Relaxed structures from a DFT study of these cases:
- a 2-atom Mo cluster on TiN(111), with a full layer of O in the places of the next N, and H on one O in three
- a single Mo adatom on TiN(111), with a full layer of O in the places of the next N, and H on one O in three
- a 3-atom Mo cluster on TiN(111), with a full layer of O in the places of the next N, and H on one O in three
- a 4-atom Mo cluster on TiN(111), with a full layer of O in the places of the next N, and H on one O in three
- a 5-atom Mo cluster on TiN(111), with a full layer of O in the places of the next N, and H on one O in three
- a 6-atom Mo cluster on TiN(111), with a full layer of O in the places of the next N, and H on one O in three

They can include metastable forms and reference structures, such as a clean host or a free molecule. Learned potentials proposed many of the starting structures, and made any amorphous part.

A slab (H4Mo2N36O24Ti48, net moment 0.8 μB), relaxed in RPBE with the first 48 atoms held:
114
Lattice="10.3475 0 0 -5.1737 8.9612 0 0 0 28.8" pbc="T T F"
O 4.307 1.491 2
O 9.481 1.491 2
O 1.72 2.984 2
O 6.894 2.984 2
O -0.866 4.478 2
O 4.307 4.478 2
O 1.72 5.971 2
O 6.894 5.971 2
O -0.866 7.465 2
O 4.307 7.465 2
O -3.454 8.958 2
O 1.72 8.958 2
Ti 0.858 1.491 2.95
Ti 6.032 1.491 2.95
Ti 3.445 2.984 2.95
Ti 8.619 2.984 2.95
Ti 0.858 4.478 2.95
Ti 6.032 4.478 2.95
Ti -1.729 5.971 2.95
Ti 3.445 5.971 2.95
Ti 0.858 7.465 2.95
Ti 6.031 7.465 2.95
Ti -1.729 8.958 2.95
Ti 3.445 8.958 2.95
N 2.583 1.491 4.17
N 7.756 1.491 4.17
N -0.004 2.984 4.17
N 5.17 2.984 4.17
N 2.583 4.478 4.17
N 7.756 4.478 4.17
N -0.004 5.971 4.17
N 5.17 5.971 4.17
N -2.591 7.465 4.17
N 2.583 7.465 4.17
N -0.004 8.958 4.17
N 5.17 8.958 4.17
Ti 4.307 1.491 5.389
Ti 9.481 1.491 5.389
Ti 1.72 2.984 5.389
Ti 6.894 2.984 5.389
Ti -0.866 4.478 5.389
Ti 4.307 4.478 5.389
Ti 1.72 5.971 5.389
Ti 6.894 5.971 5.389
Ti -0.866 7.465 5.389
Ti 4.307 7.465 5.389
Ti -3.454 8.958 5.389
Ti 1.72 8.958 5.389
N 0.854 1.493 6.648
N 6.03 1.494 6.647
N 3.448 2.984 6.647
N 8.621 2.986 6.649
N 0.858 4.474 6.647
N 6.031 4.477 6.649
N -1.729 5.973 6.648
N 3.445 5.974 6.648
N 0.862 7.462 6.648
N 6.033 7.465 6.647
N -1.731 8.954 6.645
N 3.442 8.957 6.647
Ti 2.583 1.491 7.889
Ti 7.756 1.494 7.896
Ti -0.008 2.989 7.911
Ti 5.171 2.987 7.908
Ti 2.585 4.479 7.895
Ti 7.755 4.48 7.896
Ti -0.007 5.964 7.899
Ti 5.173 5.971 7.897
Ti -2.596 7.458 7.912
Ti 2.587 7.464 7.909
Ti -0.003 8.959 7.888
Ti 5.165 8.953 7.897
N -0.863 1.502 9.143
N 4.313 1.5 9.142
N 1.709 2.985 9.144
N 6.887 2.981 9.14
N -0.858 4.466 9.146
N 4.307 4.469 9.139
N -3.448 5.982 9.142
N 1.728 5.98 9.144
N -0.876 7.467 9.138
N 4.293 7.467 9.146
N 1.726 8.948 9.144
N -3.446 8.95 9.138
Ti 3.487 0.071 10.348
Ti 0.895 1.418 10.34
Ti 6.071 1.419 10.343
Ti 3.363 2.982 10.345
Ti 8.556 2.974 10.33
Ti 6.058 4.526 10.295
Ti -1.679 5.924 10.319
Ti 3.47 5.911 10.331
Ti 0.778 7.46 10.342
Ti 5.963 7.484 10.321
Ti 8.654 0.073 10.352
Ti 0.904 4.547 10.351
O 2.58 1.491 11.394
O 7.752 1.494 11.408
O 2.587 4.476 11.408
O -0.005 5.969 11.406
O -0.003 8.956 11.393
O 5.167 8.957 11.405
O 0.004 2.979 11.524
O 5.161 2.968 11.499
O 7.742 4.484 11.521
O 5.179 5.966 11.511
O -2.579 7.483 11.497
O 2.575 7.469 11.524
H 0.059 2.938 12.491
H 5.205 3.019 12.473
H -2.596 7.421 12.473
H 2.518 7.494 12.491
Mo 7.389 4.73 13.598
Mo 5.654 5.741 13.608

A slab (H4Mo2N36O24Ti48, net moment 0.8 μB), relaxed in PBEsol with the first 48 atoms held:
114
Lattice="10.3475 0 0 -5.1737 8.9612 0 0 0 28.8" pbc="T T F"
O 4.307 1.491 2
O 9.481 1.491 2
O 1.72 2.984 2
O 6.894 2.984 2
O -0.866 4.478 2
O 4.307 4.478 2
O 1.72 5.971 2
O 6.894 5.971 2
O -0.866 7.465 2
O 4.307 7.465 2
O -3.454 8.958 2
O 1.72 8.958 2
Ti 0.858 1.491 2.95
Ti 6.032 1.491 2.95
Ti 3.445 2.984 2.95
Ti 8.619 2.984 2.95
Ti 0.858 4.478 2.95
Ti 6.032 4.478 2.95
Ti -1.729 5.971 2.95
Ti 3.445 5.971 2.95
Ti 0.858 7.465 2.95
Ti 6.031 7.465 2.95
Ti -1.729 8.958 2.95
Ti 3.445 8.958 2.95
N 2.583 1.491 4.17
N 7.756 1.491 4.17
N -0.004 2.984 4.17
N 5.17 2.984 4.17
N 2.583 4.478 4.17
N 7.756 4.478 4.17
N -0.004 5.971 4.17
N 5.17 5.971 4.17
N -2.591 7.465 4.17
N 2.583 7.465 4.17
N -0.004 8.958 4.17
N 5.17 8.958 4.17
Ti 4.307 1.491 5.389
Ti 9.481 1.491 5.389
Ti 1.72 2.984 5.389
Ti 6.894 2.984 5.389
Ti -0.866 4.478 5.389
Ti 4.307 4.478 5.389
Ti 1.72 5.971 5.389
Ti 6.894 5.971 5.389
Ti -0.866 7.465 5.389
Ti 4.307 7.465 5.389
Ti -3.454 8.958 5.389
Ti 1.72 8.958 5.389
N 0.854 1.493 6.603
N 6.03 1.493 6.602
N 3.448 2.984 6.602
N 8.622 2.985 6.603
N 0.858 4.474 6.602
N 6.031 4.476 6.603
N -1.729 5.973 6.603
N 3.444 5.975 6.603
N 0.862 7.463 6.603
N 6.034 7.466 6.602
N -1.731 8.955 6.6
N 3.442 8.956 6.602
Ti 2.583 1.49 7.814
Ti 7.756 1.493 7.818
Ti -0.006 2.988 7.841
Ti 5.17 2.985 7.837
Ti 2.585 4.479 7.818
Ti 7.756 4.479 7.817
Ti -0.006 5.965 7.821
Ti 5.171 5.971 7.817
Ti -2.594 7.46 7.842
Ti 2.586 7.465 7.841
Ti -0.005 8.959 7.813
Ti 5.165 8.954 7.821
N -0.862 1.5 9.035
N 4.313 1.501 9.04
N 1.71 2.984 9.039
N 6.887 2.977 9.029
N -0.857 4.466 9.037
N 4.305 4.468 9.029
N -3.447 5.983 9.03
N 1.726 5.98 9.035
N -0.877 7.47 9.032
N 4.292 7.467 9.037
N 1.726 8.949 9.039
N -3.444 8.952 9.032
Ti 6.057 4.522 10.145
Ti 3.489 0.073 10.222
Ti 8.657 0.072 10.215
Ti 0.895 1.416 10.207
Ti 6.073 1.418 10.214
Ti 3.361 2.984 10.214
Ti 8.557 2.968 10.19
Ti 0.904 4.548 10.215
Ti -1.674 5.927 10.181
Ti 3.462 5.909 10.19
Ti 0.775 7.46 10.207
Ti 5.966 7.491 10.18
O 2.579 1.493 11.23
O 7.755 1.493 11.244
O 2.586 4.479 11.243
O -0.007 5.967 11.243
O 0 8.956 11.23
O 5.167 8.954 11.243
O 0 2.982 11.342
O 5.167 2.98 11.322
O 7.739 4.478 11.328
O 5.178 5.958 11.328
O -2.582 7.481 11.314
O 2.578 7.467 11.342
H 0.038 2.948 12.313
H 5.24 3.103 12.296
H -2.657 7.346 12.291
H 2.53 7.485 12.313
Mo 7.366 4.822 13.334
Mo 5.667 5.808 13.333

A slab (H4Mo2N36O24Ti48, net moment 0.8 μB), relaxed in RPBE with the first 48 atoms held:
114
Lattice="10.3475 0 0 -5.1737 8.9612 0 0 0 28.8" pbc="T T F"
O 4.307 1.491 2
O 9.481 1.491 2
O 1.72 2.984 2
O 6.894 2.984 2
O -0.866 4.478 2
O 4.307 4.478 2
O 1.72 5.971 2
O 6.894 5.971 2
O -0.866 7.465 2
O 4.307 7.465 2
O -3.454 8.958 2
O 1.72 8.958 2
Ti 0.858 1.491 2.95
Ti 6.032 1.491 2.95
Ti 3.445 2.984 2.95
Ti 8.619 2.984 2.95
Ti 0.858 4.478 2.95
Ti 6.032 4.478 2.95
Ti -1.729 5.971 2.95
Ti 3.445 5.971 2.95
Ti 0.858 7.465 2.95
Ti 6.031 7.465 2.95
Ti -1.729 8.958 2.95
Ti 3.445 8.958 2.95
N 2.583 1.491 4.17
N 7.756 1.491 4.17
N -0.004 2.984 4.17
N 5.17 2.984 4.17
N 2.583 4.478 4.17
N 7.756 4.478 4.17
N -0.004 5.971 4.17
N 5.17 5.971 4.17
N -2.591 7.465 4.17
N 2.583 7.465 4.17
N -0.004 8.958 4.17
N 5.17 8.958 4.17
Ti 4.307 1.491 5.389
Ti 9.481 1.491 5.389
Ti 1.72 2.984 5.389
Ti 6.894 2.984 5.389
Ti -0.866 4.478 5.389
Ti 4.307 4.478 5.389
Ti 1.72 5.971 5.389
Ti 6.894 5.971 5.389
Ti -0.866 7.465 5.389
Ti 4.307 7.465 5.389
Ti -3.454 8.958 5.389
Ti 1.72 8.958 5.389
N 0.856 1.494 6.645
N 6.029 1.492 6.649
N 3.45 2.987 6.648
N 8.621 2.983 6.647
N 0.858 4.475 6.647
N 6.031 4.475 6.648
N -1.729 5.972 6.647
N 3.445 5.974 6.649
N 0.861 7.464 6.648
N 6.034 7.465 6.645
N -1.73 8.956 6.645
N 3.44 8.955 6.648
Ti 2.586 1.493 7.888
Ti 7.756 1.497 7.898
Ti -0.005 2.986 7.905
Ti 5.175 2.987 7.911
Ti 2.577 4.482 7.898
Ti 7.758 4.474 7.893
Ti -0.002 5.968 7.893
Ti 5.173 5.971 7.897
Ti -2.589 7.462 7.904
Ti 2.578 7.462 7.911
Ti -0.005 8.956 7.897
Ti 5.166 8.957 7.888
N -0.864 1.498 9.138
N 4.315 1.502 9.146
N 1.713 2.986 9.138
N -0.858 4.464 9.14
N 6.888 5.983 9.131
N -0.873 7.476 9.131
N 4.294 7.464 9.146
N -3.448 8.949 9.136
N 6.884 2.984 9.152
N 4.319 4.469 9.15
N 1.726 5.98 9.152
N 1.722 8.944 9.15
Ti 3.481 0.071 10.347
Ti 8.659 0.064 10.348
Ti 0.896 1.425 10.319
Ti 3.367 2.982 10.348
Ti 8.543 2.967 10.334
Ti 0.911 4.535 10.334
Ti -1.709 5.937 10.263
Ti 0.777 7.459 10.35
Ti 5.95 7.471 10.347
Ti 6.069 1.415 10.352
Ti 6.077 4.545 10.35
Ti 3.492 5.901 10.352
O 10.344 0.003 11.393
O 2.577 1.493 11.393
O 7.757 1.488 11.401
O 2.584 4.476 11.401
O 5.177 5.975 11.4
O -0.011 8.954 11.4
O 5.172 2.986 11.523
O -2.557 4.492 11.487
O -0.033 5.949 11.487
O -2.599 7.479 11.511
O 2.58 7.464 11.523
O 0.002 2.973 11.554
H 0.128 2.755 12.493
H 5.162 2.988 12.492
H -2.604 7.487 12.487
H 2.583 7.473 12.492
Mo -1.236 5.117 13.231
Mo -1.451 5.49 15.15

A slab (H4Mo2N36O24Ti48, net moment 0.8 μB), relaxed in PBEsol with the first 48 atoms held:
114
Lattice="10.3475 0 0 -5.1737 8.9612 0 0 0 28.8" pbc="T T F"
O 4.307 1.491 2
O 9.481 1.491 2
O 1.72 2.984 2
O 6.894 2.984 2
O -0.866 4.478 2
O 4.307 4.478 2
O 1.72 5.971 2
O 6.894 5.971 2
O -0.866 7.465 2
O 4.307 7.465 2
O -3.454 8.958 2
O 1.72 8.958 2
Ti 0.858 1.491 2.95
Ti 6.032 1.491 2.95
Ti 3.445 2.984 2.95
Ti 8.619 2.984 2.95
Ti 0.858 4.478 2.95
Ti 6.032 4.478 2.95
Ti -1.729 5.971 2.95
Ti 3.445 5.971 2.95
Ti 0.858 7.465 2.95
Ti 6.031 7.465 2.95
Ti -1.729 8.958 2.95
Ti 3.445 8.958 2.95
N 2.583 1.491 4.17
N 7.756 1.491 4.17
N -0.004 2.984 4.17
N 5.17 2.984 4.17
N 2.583 4.478 4.17
N 7.756 4.478 4.17
N -0.004 5.971 4.17
N 5.17 5.971 4.17
N -2.591 7.465 4.17
N 2.583 7.465 4.17
N -0.004 8.958 4.17
N 5.17 8.958 4.17
Ti 4.307 1.491 5.389
Ti 9.481 1.491 5.389
Ti 1.72 2.984 5.389
Ti 6.894 2.984 5.389
Ti -0.866 4.478 5.389
Ti 4.307 4.478 5.389
Ti 1.72 5.971 5.389
Ti 6.894 5.971 5.389
Ti -0.866 7.465 5.389
Ti 4.307 7.465 5.389
Ti -3.454 8.958 5.389
Ti 1.72 8.958 5.389
N 0.856 1.494 6.6
N 6.029 1.492 6.603
N 3.451 2.987 6.602
N 8.622 2.984 6.601
N 0.857 4.474 6.601
N 6.032 4.475 6.602
N -1.729 5.973 6.603
N 3.444 5.974 6.603
N 0.861 7.463 6.602
N 6.034 7.465 6.6
N -1.73 8.956 6.6
N 3.44 8.955 6.602
Ti 2.586 1.494 7.812
Ti 7.756 1.496 7.818
Ti -0.006 2.987 7.836
Ti 5.175 2.987 7.841
Ti 2.579 4.481 7.818
Ti 7.759 4.473 7.815
Ti -0.001 5.967 7.815
Ti 5.171 5.971 7.816
Ti -2.591 7.465 7.834
Ti 2.578 7.462 7.841
Ti -0.005 8.957 7.816
Ti 5.165 8.957 7.812
N -0.865 1.498 9.031
N 4.313 1.5 9.039
N 1.713 2.986 9.031
N 6.884 2.983 9.042
N -0.858 4.463 9.035
N 4.319 4.469 9.041
N 1.726 5.98 9.042
N 6.885 5.984 9.021
N -0.873 7.479 9.021
N 4.297 7.465 9.039
N -3.448 8.948 9.032
N 1.722 8.944 9.041
Ti -1.714 5.946 10.127
Ti 3.479 0.07 10.222
Ti 8.66 0.067 10.21
Ti 0.898 1.422 10.181
Ti 6.07 1.413 10.214
Ti 3.364 2.983 10.21
Ti 8.539 2.963 10.195
Ti 0.916 4.536 10.195
Ti 6.076 4.548 10.211
Ti 3.494 5.9 10.214
Ti 0.775 7.462 10.211
Ti 5.952 7.472 10.222
O 10.341 0.006 11.227
O 2.576 1.497 11.227
O 7.756 1.488 11.236
O 2.585 4.477 11.236
O 5.176 5.974 11.234
O -0.01 8.954 11.234
O 5.17 2.986 11.337
O -2.577 4.482 11.316
O -0.015 5.962 11.316
O -2.599 7.478 11.319
O 2.581 7.466 11.337
O -0.004 2.983 11.384
H 0.146 2.724 12.314
H 5.166 2.993 12.31
H -2.498 7.303 12.298
H 2.577 7.472 12.31
Mo -1.232 5.111 12.9
Mo -1.721 5.958 14.582

A slab (H4Mo3N36O24Ti48, net moment 0.9 μB), relaxed in r2SCAN+rVV10 with the first 48 atoms held:
115
Lattice="10.3475 0 0 -5.1737 8.9612 0 0 0 28.8" pbc="T T F"
O 4.307 1.491 2
O 9.481 1.491 2
O 1.72 2.984 2
O 6.894 2.984 2
O -0.866 4.478 2
O 4.307 4.478 2
O 1.72 5.971 2
O 6.894 5.971 2
O -0.866 7.465 2
O 4.307 7.465 2
O -3.454 8.958 2
O 1.72 8.958 2
Ti 0.858 1.491 2.95
Ti 6.032 1.491 2.95
Ti 3.445 2.984 2.95
Ti 8.618 2.984 2.95
Ti 0.858 4.478 2.95
Ti 6.032 4.478 2.95
Ti -1.729 5.971 2.95
Ti 3.445 5.971 2.95
Ti 0.858 7.465 2.95
Ti 6.031 7.465 2.95
Ti -1.729 8.958 2.95
Ti 3.445 8.958 2.95
N 2.583 1.491 4.17
N 7.756 1.491 4.17
N -0.004 2.984 4.17
N 5.17 2.984 4.17
N 2.583 4.478 4.17
N 7.756 4.478 4.17
N -0.004 5.971 4.17
N 5.17 5.971 4.17
N -2.591 7.465 4.17
N 2.583 7.465 4.17
N -0.004 8.958 4.17
N 5.17 8.958 4.17
Ti 4.307 1.491 5.389
Ti 9.481 1.491 5.389
Ti 1.72 2.984 5.389
Ti 6.894 2.984 5.389
Ti -0.866 4.478 5.389
Ti 4.307 4.478 5.389
Ti 1.72 5.971 5.389
Ti 6.894 5.971 5.389
Ti -0.866 7.465 5.389
Ti 4.307 7.465 5.389
Ti -3.454 8.958 5.389
Ti 1.72 8.958 5.389
N 0.858 1.495 6.618
N 6.032 1.494 6.615
N -1.723 2.984 6.617
N 3.447 2.986 6.615
N 0.853 4.477 6.616
N 6.031 4.476 6.613
N -1.731 5.975 6.617
N 3.442 5.976 6.617
N 0.862 7.467 6.617
N 6.036 7.465 6.617
N -1.73 8.957 6.615
N 3.447 8.954 6.616
Ti 0.001 -0.001 7.849
Ti 5.168 -0.001 7.842
Ti 2.585 1.491 7.843
Ti 7.757 1.486 7.843
Ti 2.577 4.475 7.845
Ti 7.756 4.477 7.839
Ti -0.005 5.977 7.848
Ti 5.169 5.971 7.838
Ti 0 2.983 7.862
Ti 5.169 2.983 7.86
Ti -2.586 7.473 7.866
Ti 2.58 7.468 7.86
N -0.866 1.499 9.073
N 4.311 1.499 9.061
N 1.702 2.986 9.072
N 6.887 2.995 9.057
N -0.861 4.469 9.077
N 4.319 4.476 9.059
N -3.446 5.985 9.072
N 1.728 5.976 9.072
N -0.874 7.457 9.069
N 4.296 7.465 9.078
N -3.456 8.949 9.069
N 1.732 8.944 9.071
Ti 3.464 0.03 10.196
Ti 0.873 1.427 10.237
Ti 6.086 1.457 10.196
Ti 3.387 3.012 10.201
Ti 0.796 7.443 10.234
Ti 8.662 0.069 10.271
Ti 8.536 2.98 10.252
Ti 0.899 4.55 10.27
Ti 6.074 4.551 10.256
Ti -1.691 5.904 10.269
Ti 3.484 5.898 10.252
Ti 5.955 7.463 10.269
O 7.738 1.479 11.3
O 2.582 4.459 11.297
O 7.754 4.473 11.274
O -0.006 5.969 11.281
O 5.167 5.966 11.274
O 5.168 8.955 11.282
O 5.187 -0.001 11.358
O 2.578 1.5 11.366
O -0.015 2.982 11.397
O 5.178 3.001 11.373
O -2.587 7.471 11.373
O 2.585 7.455 11.397
H -2.513 7.608 12.343
H -0.096 2.98 12.357
H 5.174 3.014 12.358
H 2.612 7.383 12.357
Mo 5.171 0.624 13.318
Mo 3.125 1.746 13.344
Mo -1.703 8.899 14.508

A slab (H4Mo3N36O24Ti48, net moment 0.9 μB), relaxed in r2SCAN+rVV10 with the first 48 atoms held:
115
Lattice="10.3475 0 0 -5.1737 8.9612 0 0 0 28.8" pbc="T T F"
O 4.307 1.491 2
O 9.481 1.491 2
O 1.72 2.984 2
O 6.894 2.984 2
O -0.866 4.478 2
O 4.307 4.478 2
O 1.72 5.971 2
O 6.894 5.971 2
O -0.866 7.465 2
O 4.307 7.465 2
O -3.454 8.958 2
O 1.72 8.958 2
Ti 0.858 1.491 2.95
Ti 6.032 1.491 2.95
Ti 3.445 2.984 2.95
Ti 8.618 2.984 2.95
Ti 0.858 4.478 2.95
Ti 6.032 4.478 2.95
Ti -1.729 5.971 2.95
Ti 3.445 5.971 2.95
Ti 0.858 7.465 2.95
Ti 6.031 7.465 2.95
Ti -1.729 8.958 2.95
Ti 3.445 8.958 2.95
N 2.583 1.491 4.17
N 7.756 1.491 4.17
N -0.004 2.984 4.17
N 5.17 2.984 4.17
N 2.583 4.478 4.17
N 7.756 4.478 4.17
N -0.004 5.971 4.17
N 5.17 5.971 4.17
N -2.591 7.465 4.17
N 2.583 7.465 4.17
N -0.004 8.958 4.17
N 5.17 8.958 4.17
Ti 4.307 1.491 5.389
Ti 9.481 1.491 5.389
Ti 1.72 2.984 5.389
Ti 6.894 2.984 5.389
Ti -0.866 4.478 5.389
Ti 4.307 4.478 5.389
Ti 1.72 5.971 5.389
Ti 6.894 5.971 5.389
Ti -0.866 7.465 5.389
Ti 4.307 7.465 5.389
Ti -3.454 8.958 5.389
Ti 1.72 8.958 5.389
N 0.858 1.493 6.616
N 6.032 1.492 6.614
N 3.446 2.985 6.614
N 8.622 2.983 6.615
N 0.854 4.476 6.617
N 6.03 4.475 6.612
N -1.73 5.974 6.616
N 3.442 5.974 6.615
N 0.86 7.466 6.616
N 6.035 7.464 6.616
N -1.73 8.957 6.615
N 3.446 8.954 6.617
Ti 2.585 1.49 7.842
Ti 7.756 1.484 7.842
Ti 2.577 4.474 7.842
Ti 7.755 4.477 7.838
Ti -0.005 5.976 7.847
Ti 5.169 5.97 7.838
Ti -0.006 8.96 7.842
Ti 5.173 8.96 7.847
Ti -0.002 2.982 7.859
Ti 5.168 2.982 7.858
Ti -2.588 7.471 7.862
Ti 2.579 7.466 7.858
N -0.865 1.499 9.072
N 4.312 1.499 9.06
N 1.703 2.986 9.069
N 6.888 2.993 9.058
N -0.862 4.469 9.076
N 4.318 4.477 9.058
N -3.446 5.985 9.073
N 1.727 5.976 9.071
N -0.874 7.457 9.068
N 4.297 7.465 9.076
N -3.456 8.948 9.068
N 1.731 8.944 9.069
Ti 3.465 0.031 10.195
Ti 0.871 1.426 10.236
Ti 6.085 1.454 10.198
Ti 3.386 3.012 10.198
Ti 0.796 7.444 10.236
Ti 8.66 0.067 10.267
Ti 8.536 2.979 10.251
Ti 0.898 4.549 10.267
Ti 6.074 4.551 10.253
Ti -1.691 5.904 10.269
Ti 3.482 5.897 10.251
Ti 5.955 7.463 10.269
O 7.74 1.481 11.299
O 2.582 4.459 11.299
O 7.754 4.474 11.273
O -0.005 5.969 11.281
O 5.168 5.967 11.273
O 5.168 8.957 11.282
O 2.575 1.504 11.36
O -0.014 2.984 11.397
O 5.18 3.002 11.371
O -2.586 7.474 11.373
O 2.587 7.456 11.397
O 0.011 8.958 11.36
H -2.502 7.62 12.343
H -0.088 2.976 12.357
H 5.188 3.016 12.355
H 2.618 7.388 12.357
Mo 5.149 0.612 13.33
Mo 3.125 1.779 13.33
Mo -1.747 8.925 14.502

A slab (H4Mo3N36O24Ti48, net moment 1 μB), relaxed in r2SCAN+rVV10 with the first 48 atoms held:
115
Lattice="10.3475 0 0 -5.1737 8.9612 0 0 0 28.8" pbc="T T F"
O 4.307 1.491 2
O 9.481 1.491 2
O 1.72 2.984 2
O 6.894 2.984 2
O -0.866 4.478 2
O 4.307 4.478 2
O 1.72 5.971 2
O 6.894 5.971 2
O -0.866 7.465 2
O 4.307 7.465 2
O -3.454 8.958 2
O 1.72 8.958 2
Ti 0.858 1.491 2.95
Ti 6.032 1.491 2.95
Ti 3.445 2.984 2.95
Ti 8.618 2.984 2.95
Ti 0.858 4.478 2.95
Ti 6.032 4.478 2.95
Ti -1.729 5.971 2.95
Ti 3.445 5.971 2.95
Ti 0.858 7.465 2.95
Ti 6.031 7.465 2.95
Ti -1.729 8.958 2.95
Ti 3.445 8.958 2.95
N 2.583 1.491 4.17
N 7.756 1.491 4.17
N -0.004 2.984 4.17
N 5.17 2.984 4.17
N 2.583 4.478 4.17
N 7.756 4.478 4.17
N -0.004 5.971 4.17
N 5.17 5.971 4.17
N -2.591 7.465 4.17
N 2.583 7.465 4.17
N -0.004 8.958 4.17
N 5.17 8.958 4.17
Ti 4.307 1.491 5.389
Ti 9.481 1.491 5.389
Ti 1.72 2.984 5.389
Ti 6.894 2.984 5.389
Ti -0.866 4.478 5.389
Ti 4.307 4.478 5.389
Ti 1.72 5.971 5.389
Ti 6.894 5.971 5.389
Ti -0.866 7.465 5.389
Ti 4.307 7.465 5.389
Ti -3.454 8.958 5.389
Ti 1.72 8.958 5.389
N 0.854 1.491 6.615
N 6.032 1.494 6.613
N 3.446 2.982 6.614
N 8.62 2.986 6.614
N 0.858 4.473 6.613
N 6.027 4.476 6.615
N -1.729 5.975 6.614
N 3.443 5.971 6.617
N 0.864 7.465 6.615
N 6.035 7.465 6.616
N -1.729 8.954 6.613
N 3.443 8.958 6.617
Ti 2.58 1.484 7.837
Ti 7.758 1.494 7.846
Ti 2.583 4.473 7.846
Ti 7.753 4.482 7.837
Ti -0.002 5.97 7.835
Ti 5.169 5.978 7.844
Ti -0.004 8.959 7.835
Ti 5.168 8.951 7.844
Ti -0.007 2.982 7.858
Ti 5.167 2.985 7.858
Ti -2.592 7.465 7.857
Ti 2.593 7.465 7.864
N -0.867 1.504 9.068
N 4.313 1.502 9.07
N 1.711 2.991 9.061
N 6.884 2.976 9.061
N -0.861 4.466 9.069
N 4.306 4.463 9.068
N -3.447 5.978 9.065
N 1.723 5.982 9.069
N -0.871 7.464 9.069
N 4.299 7.464 9.076
N 1.722 8.947 9.068
N -3.447 8.952 9.065
Ti 3.487 0.069 10.243
Ti 8.633 0.066 10.235
Ti 0.902 1.465 10.211
Ti 6.076 4.502 10.211
Ti -1.686 5.899 10.243
Ti 3.46 5.902 10.236
Ti 5.979 7.465 10.211
Ti 6.074 1.419 10.257
Ti 3.357 2.975 10.259
Ti 8.531 2.994 10.259
Ti 0.9 4.549 10.256
Ti 0.781 7.465 10.266
O 2.566 1.469 11.304
O 7.753 1.5 11.276
O 2.579 4.469 11.276
O 7.74 4.499 11.304
O -0.005 5.97 11.273
O -0.005 8.96 11.273
O -0.013 0.039 11.356
O -0.011 2.996 11.389
O 5.163 2.974 11.39
O 5.161 5.93 11.356
O -2.537 7.465 11.379
O 2.595 7.465 11.373
H 2.725 7.466 12.342
H 5.142 2.932 12.352
H -0.03 3.041 12.351
H -2.476 7.464 12.362
Mo 5.808 6.293 13.284
Mo -4.54 8.638 13.284
Mo 4.448 7.467 14.524

A slab (H4Mo3N36O24Ti48, net moment 1 μB), relaxed in r2SCAN+rVV10 with the first 48 atoms held:
115
Lattice="10.3475 0 0 -5.1737 8.9612 0 0 0 28.8" pbc="T T F"
O 4.307 1.491 2
O 9.481 1.491 2
O 1.72 2.984 2
O 6.894 2.984 2
O -0.866 4.478 2
O 4.307 4.478 2
O 1.72 5.971 2
O 6.894 5.971 2
O -0.866 7.465 2
O 4.307 7.465 2
O -3.454 8.958 2
O 1.72 8.958 2
Ti 0.858 1.491 2.95
Ti 6.032 1.491 2.95
Ti 3.445 2.984 2.95
Ti 8.618 2.984 2.95
Ti 0.858 4.478 2.95
Ti 6.032 4.478 2.95
Ti -1.729 5.971 2.95
Ti 3.445 5.971 2.95
Ti 0.858 7.465 2.95
Ti 6.031 7.465 2.95
Ti -1.729 8.958 2.95
Ti 3.445 8.958 2.95
N 2.583 1.491 4.17
N 7.756 1.491 4.17
N -0.004 2.984 4.17
N 5.17 2.984 4.17
N 2.583 4.478 4.17
N 7.756 4.478 4.17
N -0.004 5.971 4.17
N 5.17 5.971 4.17
N -2.591 7.465 4.17
N 2.583 7.465 4.17
N -0.004 8.958 4.17
N 5.17 8.958 4.17
Ti 4.307 1.491 5.389
Ti 9.481 1.491 5.389
Ti 1.72 2.984 5.389
Ti 6.894 2.984 5.389
Ti -0.866 4.478 5.389
Ti 4.307 4.478 5.389
Ti 1.72 5.971 5.389
Ti 6.894 5.971 5.389
Ti -0.866 7.465 5.389
Ti 4.307 7.465 5.389
Ti -3.454 8.958 5.389
Ti 1.72 8.958 5.389
N 0.854 1.491 6.616
N 6.032 1.495 6.614
N 3.447 2.982 6.614
N 8.621 2.987 6.614
N 0.858 4.474 6.614
N 6.028 4.477 6.616
N -1.729 5.976 6.614
N 3.444 5.972 6.617
N 0.865 7.465 6.615
N 6.035 7.465 6.617
N -1.729 8.954 6.614
N 3.443 8.958 6.617
Ti 2.58 1.486 7.838
Ti 7.758 1.496 7.846
Ti 2.585 4.473 7.847
Ti 7.753 4.483 7.839
Ti -0.002 5.971 7.836
Ti 5.169 5.979 7.846
Ti -0.002 8.959 7.836
Ti 5.169 8.951 7.846
Ti -0.006 2.982 7.858
Ti 5.167 2.987 7.859
Ti -2.592 7.465 7.858
Ti 2.594 7.464 7.865
N -0.867 1.505 9.068
N 4.314 1.503 9.069
N 1.711 2.992 9.062
N 6.884 2.977 9.062
N -0.86 4.466 9.069
N 4.307 4.464 9.07
N -3.447 5.978 9.066
N 1.723 5.982 9.069
N -0.871 7.465 9.068
N 4.298 7.465 9.077
N 1.723 8.948 9.069
N -3.446 8.952 9.066
Ti 3.488 0.07 10.243
Ti 8.634 0.066 10.236
Ti 0.902 1.466 10.21
Ti 6.076 4.504 10.212
Ti -1.686 5.899 10.243
Ti 3.46 5.902 10.237
Ti 5.981 7.464 10.21
Ti 6.074 1.419 10.257
Ti 3.357 2.974 10.26
Ti 8.531 2.994 10.259
Ti 0.901 4.549 10.258
Ti 0.781 7.465 10.266
O 2.566 1.468 11.306
O 7.753 1.5 11.276
O 2.579 4.469 11.277
O 7.741 4.499 11.304
O -0.005 5.97 11.272
O -0.005 8.96 11.273
O -0.012 0.041 11.356
O -0.011 2.995 11.39
O 5.163 2.973 11.39
O 5.16 5.929 11.36
O -2.534 7.464 11.376
O 2.594 7.465 11.374
H 2.719 7.463 12.343
H 5.145 2.926 12.352
H -0.034 3.036 12.352
H -2.486 7.46 12.362
Mo 5.815 6.298 13.283
Mo -4.512 8.648 13.271
Mo 4.466 7.487 14.514
